Relaxed structures: P4/mmm FePt(001) on Fm-3m Au(100)

5 cells of FePt(001) on 4 of Au(100), with [2-10] along [011]; the film is strained by −4.7% and −4.7% in the plane and +5.1% along its normal. The learned potential PET-MAD placed the film on the substrate, for up to three pairs of terminations. DFT then relaxed up to 6 Å on each side of the interface, with the rest of the substrate held and the rest of the film rigid, and the same atoms of each slab alone.

The interface (24 Au, 20 Fe and 20 Pt atoms), relaxed in r2SCAN+rVV10:
64
Lattice="5.8147 0 0 0 5.8147 0 0 0 40.32" pbc="T T F"
Au 1.456 1.448 7.082
Au 4.364 1.448 7.082
Au 1.456 4.355 7.082
Au 4.364 4.355 7.082
Au 0.001 2.9 9.118
Au 2.908 2.9 9.118
Au 0.001 5.807 9.118
Au 2.908 5.807 9.118
Au 1.46 1.457 11.186
Au 4.368 1.457 11.186
Au 1.46 4.364 11.186
Au 4.368 4.364 11.186
Au 0.02 0 13.222
Au 0.01 2.926 13.221
Au 2.9 2.917 13.221
Au 2.908 5.807 13.222
Au 1.458 1.461 15.146
Au 4.364 4.367 15.146
Au 4.366 1.46 15.358
Au 1.457 4.369 15.553
Au 0.372 0.488 17.488
Au 2.545 2.438 17.486
Au 5.341 3.284 17.487
Au 3.391 5.456 17.487
Fe 4.365 1.463 19.407
Fe 2.024 0.349 19.549
Fe 0.892 2.575 19.549
Fe 3.253 3.804 19.549
Fe 5.478 4.936 19.549
Pt 1.458 4.37 21.405
Pt 0.287 0.877 21.452
Pt 2.628 2.048 21.452
Pt 4.95 3.199 21.452
Pt 3.78 5.54 21.452
Fe 2.031 0.296 23.395
Fe 4.365 1.462 23.408
Fe 0.884 2.629 23.395
Fe 3.198 3.797 23.395
Fe 5.532 4.943 23.395
Pt 0.294 0.881 25.339
Pt 2.62 2.044 25.339
Pt 4.946 3.207 25.339
Pt 1.457 4.37 25.339
Pt 3.783 5.533 25.339
Fe 2.039 0.3 27.289
Fe 4.365 1.463 27.289
Fe 0.876 2.626 27.289
Fe 3.202 3.788 27.289
Fe 5.528 4.951 27.289
Pt 0.294 0.881 29.238
Pt 2.62 2.044 29.238
Pt 4.946 3.207 29.238
Pt 1.457 4.37 29.238
Pt 3.783 5.533 29.238
Fe 2.039 0.3 31.188
Fe 4.365 1.463 31.188
Fe 0.876 2.626 31.188
Fe 3.202 3.788 31.188
Fe 5.528 4.951 31.188
Pt 0.294 0.881 33.137
Pt 2.62 2.044 33.137
Pt 4.946 3.207 33.137
Pt 1.457 4.37 33.137
Pt 3.783 5.533 33.137

The strained slab of P4/mmm FePt(001) alone (20 Fe and 20 Pt atoms), relaxed in r2SCAN+rVV10:
40
Lattice="5.8147 0 0 0 5.8147 0 0 0 26.88" pbc="T T F"
Fe 2.034 0.302 6.634
Fe 4.36 1.465 6.634
Fe 0.871 2.628 6.634
Fe 3.197 3.791 6.634
Fe 5.523 4.954 6.634
Pt 0.289 0.884 8.559
Pt 2.615 2.047 8.559
Pt 4.941 3.209 8.559
Pt 1.452 4.372 8.559
Pt 3.778 5.535 8.559
Fe 2.034 0.302 10.519
Fe 4.36 1.465 10.519
Fe 0.871 2.628 10.519
Fe 3.197 3.791 10.519
Fe 5.523 4.954 10.519
Pt 0.289 0.884 12.465
Pt 2.615 2.047 12.465
Pt 4.941 3.21 12.465
Pt 1.452 4.372 12.465
Pt 3.778 5.535 12.465
Fe 2.034 0.302 14.415
Fe 4.36 1.465 14.415
Fe 0.871 2.628 14.415
Fe 3.197 3.791 14.415
Fe 5.523 4.954 14.415
Pt 0.289 0.884 16.364
Pt 2.615 2.047 16.364
Pt 4.941 3.21 16.364
Pt 1.452 4.372 16.364
Pt 3.778 5.535 16.364
Fe 2.034 0.302 18.313
Fe 4.36 1.465 18.313
Fe 0.871 2.628 18.313
Fe 3.197 3.791 18.313
Fe 5.523 4.954 18.313
Pt 0.289 0.884 20.263
Pt 2.615 2.047 20.263
Pt 4.941 3.21 20.263
Pt 1.452 4.372 20.263
Pt 3.778 5.535 20.263
